Relaxed structures from a DFT study of In on As's site near the interface of Al2O3 on In-terminated InAs(001)

They can include metastable forms and reference structures, such as a clean host or a free molecule. Learned potentials proposed many of the starting structures, and made any amorphous part.

A periodic cell (Al124As79H4In97O208, charge -2), relaxed in HSE06:
512
Lattice="12.2171 12.2171 0 -12.2171 12.2171 0 -0.1269 -0.2775 28.9809" pbc="T T T"
In 3.31 5.47 0.017
In 3.284 17.685 0.023
In -9.534 12.375 0.311
In 2.686 12.391 0.315
In -3.236 6.123 0.54
In -5.883 8.731 0.472
In 6.301 8.805 0.519
In -0.249 8.997 0.479
In 9.285 11.804 0.633
In 6.151 15.222 0.599
In -3.304 18.361 0.586
In -0.288 21.234 0.566
In -2.926 11.782 0.663
In -6.079 15.247 0.667
As 1.409 4.201 1.43
As 1.401 16.425 1.46
As 4.464 7.336 1.647
As 4.467 19.545 1.635
As 1.462 10.572 1.766
As 4.398 13.709 1.846
As 1.465 22.79 1.793
As -1.47 13.551 1.899
As 10.757 13.551 1.886
As -7.829 13.688 1.856
As -4.797 10.574 1.978
As 7.428 10.625 1.994
As -1.559 7.394 2.061
As 7.569 16.793 2.09
As -1.615 19.623 2.111
As -4.676 16.809 2.169
In 0.092 5.789 3.242
In 3.007 8.97 3.208
In 3.019 21.174 3.212
In 2.845 3.001 3.317
In 2.867 15.221 3.34
In 0.062 18.013 3.269
In -3.15 9.008 3.39
In 9.036 9.045 3.443
In -6.31 12.134 3.414
In 0.036 12.056 3.441
In 5.898 12.168 3.431
In -3.06 15.131 3.382
In 9.165 15.139 3.351
In 0.031 24.286 3.445
In 5.9 6.069 3.514
In 5.937 18.259 3.461
As 1.51 7.435 4.787
As 1.511 19.657 4.785
As -1.5 4.406 4.873
As 4.373 4.453 4.9
As -4.69 7.533 4.934
As -7.758 10.487 4.859
As -1.581 10.522 4.867
As 4.455 10.499 4.856
As -10.73 13.638 4.938
As -4.666 13.606 4.856
As 1.485 13.637 4.933
As 7.568 13.633 4.859
As -1.51 16.619 4.896
As 4.441 16.668 4.897
As -1.591 22.794 4.89
As 7.509 7.55 4.966
In -3.107 5.95 6.346
In -0.052 8.952 6.343
In -0.069 21.182 6.328
In -3.129 12.045 6.374
In -9.228 12.052 6.414
In 2.988 12.059 6.411
In 9.07 12.083 6.412
In -6.235 15.143 6.351
In 6.02 15.142 6.392
In -3.116 18.173 6.372
In 2.978 18.204 6.446
In -0.075 2.889 6.469
In 2.956 6.004 6.475
In -6.185 9.055 6.456
In 6.015 9.075 6.471
In -0.07 15.103 6.49
As -4.705 16.646 7.839
As -1.602 7.46 7.906
As 1.431 10.525 7.884
As -7.692 13.576 7.922
As -1.656 13.56 7.907
As 4.525 13.589 7.926
As 1.465 16.677 7.94
As 7.566 16.67 7.898
As -1.576 19.696 7.878
As 1.44 22.734 7.882
As 1.437 4.434 7.976
As 4.534 7.496 7.973
As -4.666 10.582 7.965
As 7.56 10.585 7.977
As 10.585 13.6 7.958
As 4.533 19.72 7.958
In -3.129 9.005 9.438
In -9.186 9.087 9.442
In 3.016 9.079 9.419
In -0.092 12.071 9.42
In -3.183 15.146 9.408
In 2.958 15.109 9.445
In -3.125 21.184 9.431
In -0.09 24.247 9.425
In -0.135 5.918 9.488
In -6.182 12.102 9.535
In 6.039 12.112 9.514
In -9.221 15.107 9.452
In 9.052 15.145 9.463
In -0.138 18.123 9.499
In -6.129 18.16 9.483
In 6.042 18.159 9.484
As 1.494 7.475 10.843
As 1.518 19.712 10.818
As -1.604 10.546 10.948
As -1.602 22.738 10.95
As 1.418 1.371 10.961
As -4.636 7.47 10.996
As -7.737 10.607 11.028
As 4.481 10.603 11.007
As 1.443 13.569 10.977
As -4.69 13.654 11.019
As 7.552 13.668 11.043
As -7.678 16.592 10.986
As 4.519 16.587 10.987
As -4.642 19.707 11.021
As -1.65 4.385 11.064
In -1.687 16.581 11.099
In 0.025 9.011 12.344
In 0.017 21.177 12.349
In 2.965 5.948 12.392
In 2.921 18.155 12.392
In -6.195 9.015 12.484
In 6.008 9.014 12.451
In -3.111 12.118 12.472
In 9.107 12.078 12.468
In 2.979 12.167 12.536
In -0.116 2.807 12.565
In -3.126 5.977 12.597
In -9.251 12.176 12.557
In -0.128 14.983 12.603
In -6.186 15.134 12.647
In 6 15.126 12.642
In -3.159 18.187 12.663
As -1.389 7.488 13.877
As 4.396 7.502 13.906
As -4.715 10.642 13.928
As 7.478 10.646 13.922
As 4.382 19.719 13.888
As -1.412 19.753 13.941
As 1.43 4.434 13.971
As 1.417 10.569 13.963
As 1.465 16.619 13.999
As 1.419 22.77 13.951
As -1.549 13.381 14.239
As 10.657 13.435 14.183
As -7.764 13.613 14.214
As 4.457 13.603 14.219
As 7.464 16.742 14.195
As -4.808 16.758 14.262
In -2.995 9.14 15.147
In 9.216 9.189 15.173
In -3.452 14.786 15.358
In 8.769 14.793 15.382
In 3.16 3.277 15.537
In -0.012 5.947 15.531
In -9.264 9.142 15.503
In 2.95 9.14 15.49
In 3.204 15.524 15.548
In 0.012 18.169 15.513
In 5.719 18.235 15.607
In 5.68 5.982 15.66
H -3.939 7.693 15.673
In -0.223 11.62 15.725
In -6.324 11.878 15.693
In 5.895 11.877 15.7
H -3.972 19.957 15.697
In -0.177 23.877 15.699
O -5.015 13.525 16.01
O 7.207 13.538 16.022
O -7.478 10.092 16.124
O 4.732 10.085 16.13
O -1.211 9.843 16.269
O -1.225 22.17 16.301
O 3.952 5.006 16.525
O 4.048 17.24 16.539
O -1.329 5.136 16.773
O -1.308 17.386 16.776
O -5.828 7.549 16.9
O 6.359 7.533 16.937
O 1.361 6.71 17.004
O 1.4 18.925 16.994
O 3.743 7.702 17.14
O 3.767 19.932 17.138
Al -7.051 8.761 17.205
Al 5.142 8.753 17.219
O -11.051 12.294 17.238
O 1.154 12.288 17.227
O -3.898 9.801 17.272
O 8.268 9.831 17.264
O 2.376 2.611 17.363
O 2.409 14.816 17.356
O -3.29 14.87 17.416
O 8.931 14.871 17.433
O 1.741 9.636 17.487
O 1.745 21.848 17.482
Al 2.997 6.102 17.588
O -2.484 7.711 17.637
Al -4.265 8.065 17.578
Al 7.942 8.082 17.558
Al 3.04 18.322 17.578
O -2.48 19.972 17.627
O -0.752 1.812 17.831
Al -2.419 5.943 17.781
Al -4.95 13.563 17.771
Al 7.263 13.56 17.785
O -0.743 14.053 17.828
Al -2.408 18.195 17.766
O -4.056 5.322 17.867
Al -1.495 9.177 17.861
O -6.199 12.28 17.938
O 6.014 12.279 17.939
Al 0.934 13.902 17.931
O -4.043 17.561 17.868
Al -1.463 21.417 17.866
Al 0.925 1.68 17.962
Al 1.333 8.083 18.13
Al 1.349 20.288 18.127
Al -10.366 11.145 18.384
Al 1.847 11.153 18.38
Al -3.549 10.95 18.53
Al 8.66 10.949 18.536
O -3.55 12.673 18.451
O 8.665 12.673 18.463
Al -3.999 3.76 18.589
O -6.524 9.616 18.606
O 5.658 9.614 18.623
Al -3.997 15.986 18.563
Al -2.232 13.976 18.708
Al 9.984 13.968 18.728
O -5.488 14.998 18.734
O 10.414 10.649 18.832
O -1.788 10.659 18.8
O 6.732 14.987 18.762
O -0.223 8.45 18.918
O -8.797 11.478 18.92
O 3.411 11.499 18.923
O -0.203 20.672 18.918
Al 2.932 3.143 18.973
O 2.602 4.878 18.976
Al -7.122 11.23 18.98
Al 5.084 11.238 18.988
Al 2.942 15.353 18.97
O 2.619 17.09 18.956
O 2.418 7.361 19.323
O -4.673 7.715 19.304
O 7.55 7.731 19.298
O 2.434 19.567 19.317
O -6.691 17.34 19.433
O -2.175 5.89 19.525
O 5.539 17.338 19.46
O -2.159 18.143 19.507
O 1.601 2.138 19.628
O 1.601 14.347 19.605
O -2.991 3.045 19.876
Al -5.824 6.504 19.91
Al 6.391 6.508 19.87
O -11.441 11.539 19.881
O 0.774 11.542 19.875
O -3.007 15.263 19.859
O -4.187 10.224 19.957
O 8.016 10.233 19.962
Al -6.416 15.755 20.041
Al -1.034 11.517 20.148
O -7.981 14.856 20.08
O 4.235 14.864 20.097
Al 5.806 15.753 20.067
Al -5.651 9.154 20.184
Al 6.56 9.158 20.186
Al 11.184 11.514 20.164
O -1.608 13.158 20.31
O 10.614 13.154 20.325
Al 1.949 5.704 20.445
O 0.239 6.176 20.363
O -6.944 7.816 20.364
O 5.273 7.81 20.369
Al 1.953 17.921 20.417
O 0.244 18.399 20.358
O -0.653 3.389 20.53
Al 3.565 7.918 20.544
O -0.677 15.617 20.507
Al -1.068 5.032 20.566
Al -0.587 7.812 20.558
Al -1.075 17.266 20.556
Al -0.581 20.037 20.564
Al 3.567 20.124 20.551
O -6.678 10.787 20.756
O 5.533 10.807 20.765
Al -3.126 6.599 20.887
Al -3.138 18.839 20.852
O -2.326 8.156 20.976
Al 0.834 15.021 21.035
O -2.326 20.389 20.973
Al 0.86 2.813 21.082
O -9.241 9.416 21.229
O 2.984 9.43 21.234
O -4.743 18.288 21.222
O -4.737 6.077 21.264
Al -2.109 2.393 21.385
Al -3.297 9.732 21.426
Al 8.917 9.744 21.427
Al -10.686 12.165 21.412
Al 1.528 12.183 21.399
Al -2.128 14.614 21.364
O 3.105 6.524 21.512
O -1.623 10.544 21.516
O 10.593 10.546 21.535
O 3.105 18.721 21.505
O 1.74 4.247 21.614
O -8.929 12.306 21.612
O 3.283 12.329 21.618
O -6.289 13.294 21.649
Al -7.983 13.856 21.628
Al 4.227 13.88 21.649
O -5.523 15.791 21.573
O 6.701 15.805 21.595
O 1.712 16.453 21.572
O 5.924 13.32 21.674
O -2.078 5.514 21.91
O -4.865 8.808 21.93
O 7.348 8.815 21.93
Al -8.14 10.657 21.909
Al 4.076 10.681 21.921
O -2.105 17.742 21.886
O 0.286 8.293 21.951
O 0.291 20.507 21.962
O 0.837 1.403 22.127
O 0.815 13.632 22.107
Al -5.626 11.724 22.23
Al 6.592 11.75 22.234
O -3.454 13.888 22.344
O 0.836 10.952 22.44
O -3.948 11.159 22.351
O 8.264 11.172 22.352
O 8.775 13.894 22.355
Al 1.642 9.355 22.472
Al 1.658 21.554 22.504
O 0.842 23.154 22.454
Al -5.147 14.381 22.601
Al 7.082 14.402 22.628
Al -5.126 5.142 22.733
Al -5.129 17.354 22.685
O -8.365 14.909 22.922
O 3.821 14.935 22.937
O -1.259 15.203 22.946
O -1.228 2.975 22.967
Al 4.054 6.409 22.966
O -6.924 17.376 22.998
O 5.285 17.389 23.013
Al 4.035 18.624 22.972
Al -0.803 10.783 23.082
Al -0.795 22.982 23.096
O -7.384 7.91 23.169
O 4.827 7.922 23.196
O -6.866 10.924 23.156
O 5.358 10.951 23.167
Al 1.49 16.804 23.346
Al 1.566 4.613 23.41
O 0.176 5.627 23.444
Al -5.674 8.149 23.376
Al 6.538 8.162 23.371
Al -3.245 12.414 23.442
Al 8.979 12.416 23.449
O 0.121 17.838 23.424
O -3.758 4.327 23.536
O -1.375 12.443 23.496
O 10.853 12.429 23.514
O -3.768 16.558 23.516
Al -1.725 4.968 23.615
O -9.212 10.386 23.588
O 3.007 10.447 23.59
Al -0.164 13.931 23.648
Al -1.788 17.172 23.591
Al -0.14 1.698 23.666
Al 0.038 7.454 23.795
O 1.771 8.281 23.816
O -5.067 12.785 23.781
O 7.164 12.809 23.798
Al 0.014 19.656 23.81
O 1.799 20.432 23.82
Al -7.412 15.933 23.913
Al 4.783 15.956 23.925
O -4.984 18.839 23.928
O -4.966 6.623 23.97
O 2.837 17.779 24.037
O 2.913 5.619 24.093
O -0.735 9.409 24.171
O -5.854 15.054 24.183
O 6.326 15.072 24.191
O -0.718 21.587 24.166
O 1.115 3.149 24.286
O -1.709 6.747 24.29
O 1.064 15.366 24.266
O -1.759 18.947 24.293
Al -7.959 11.281 24.436
Al 4.264 11.355 24.435
O 8.934 11.329 24.95
O -5.635 9.077 24.952
O 6.57 9.078 24.967
Al 2.623 9.242 25.042
O -3.287 11.352 24.956
O -7.746 12.869 25.046
Al -3.85 3.645 25.146
O 4.504 12.936 25.054
Al -3.915 15.835 25.113
Al 2.654 21.37 25.067
O 0.614 0.909 25.249
O 0.588 13.15 25.243
Al -5.721 13.472 25.33
Al 6.492 13.524 25.335
O -2.184 16.373 25.342
O -2.122 4.176 25.352
O 4.495 4.416 25.548
Al -4.719 10.455 25.527
Al 7.483 10.475 25.533
O 4.492 16.748 25.558
O 0.39 7.571 25.675
Al 3.369 18.158 25.724
Al -5.003 18.583 25.7
O 0.418 19.77 25.686
Al 3.655 6.043 25.773
Al -4.859 6.41 25.762
O 3.475 7.868 25.794
O -8.005 10.122 25.767
O 4.216 10.21 25.766
O 3.575 19.947 25.769
Al 1.331 2.459 25.885
Al -0.239 9.311 25.889
O -4.046 14.224 25.905
O 8.187 14.242 25.901
Al 1.3 14.697 25.873
Al -0.25 21.472 25.894
Al -1.699 6.909 26.022
O 1.414 10.214 25.99
Al -1.894 19.081 26.008
O 1.429 22.37 25.992
Al -7.003 8.419 26.148
Al 5.133 8.493 26.09
O -4.947 4.634 26.169
O -5.771 11.71 26.208
O 6.455 11.747 26.222
O -5.006 16.83 26.154
O 5.577 6.772 26.263
O -0.849 10.95 26.439
Al -11.545 11.773 26.413
Al 0.654 11.822 26.423
O -0.837 23.118 26.43
O -6.334 6.872 26.537
O -3.415 7.09 26.481
O -3.601 19.306 26.464
Al -2.533 11.189 26.561
Al 9.698 11.165 26.552
Al -8.121 13.55 26.625
Al 4.11 13.615 26.634
O -6.576 14.388 26.706
O 5.645 14.48 26.716
O 2.756 14.581 26.721
O -9.457 14.528 26.773
Al -6.568 16.162 26.768
Al 5.671 16.279 26.77
Al -1.276 4.059 26.878
O -1.461 8.452 26.93
O -3.777 9.944 26.916
O 8.408 9.972 26.935
Al -1.327 16.255 26.857
O -1.565 20.624 26.852
O 0.217 3.147 27.029
O -0.714 5.728 27.029
O 0.189 15.387 27.022
O -0.861 17.95 27.031
O 2.437 5.72 27.062
Al 0.866 6.632 27.119
Al -7.103 10.945 27.097
Al 5.125 10.982 27.11
O 2.265 17.884 27.074
Al 0.713 18.832 27.158
Al -3.506 14.022 27.624
Al 8.741 14.015 27.608
Al -3.09 8.555 27.746
O -6.699 9.373 27.704
O 5.516 9.367 27.674
O -8.174 12.136 27.743
O -2.783 12.418 27.735
O 9.488 12.421 27.707
O 4.063 12.191 27.75
Al -3.145 20.785 27.75
O -2.116 2.885 27.914
O -2.139 15.103 27.924
O -11.268 12.555 27.999
O 0.957 12.606 28.002
H -2.965 5.057 28.063
H -3.086 17.271 28.11
O -7.187 16.462 28.391
O 5.011 16.49 28.396
O 1.005 7.601 28.514
O 0.892 19.81 28.537
In -0.241 2.06 28.809
O 7.553 13.872 28.833
In -0.25 14.312 28.829
O -4.176 7.712 28.911
O -4.69 13.933 28.851
O -4.239 19.948 28.911
O -2.192 21.928 28.947
O -2.178 9.713 28.973
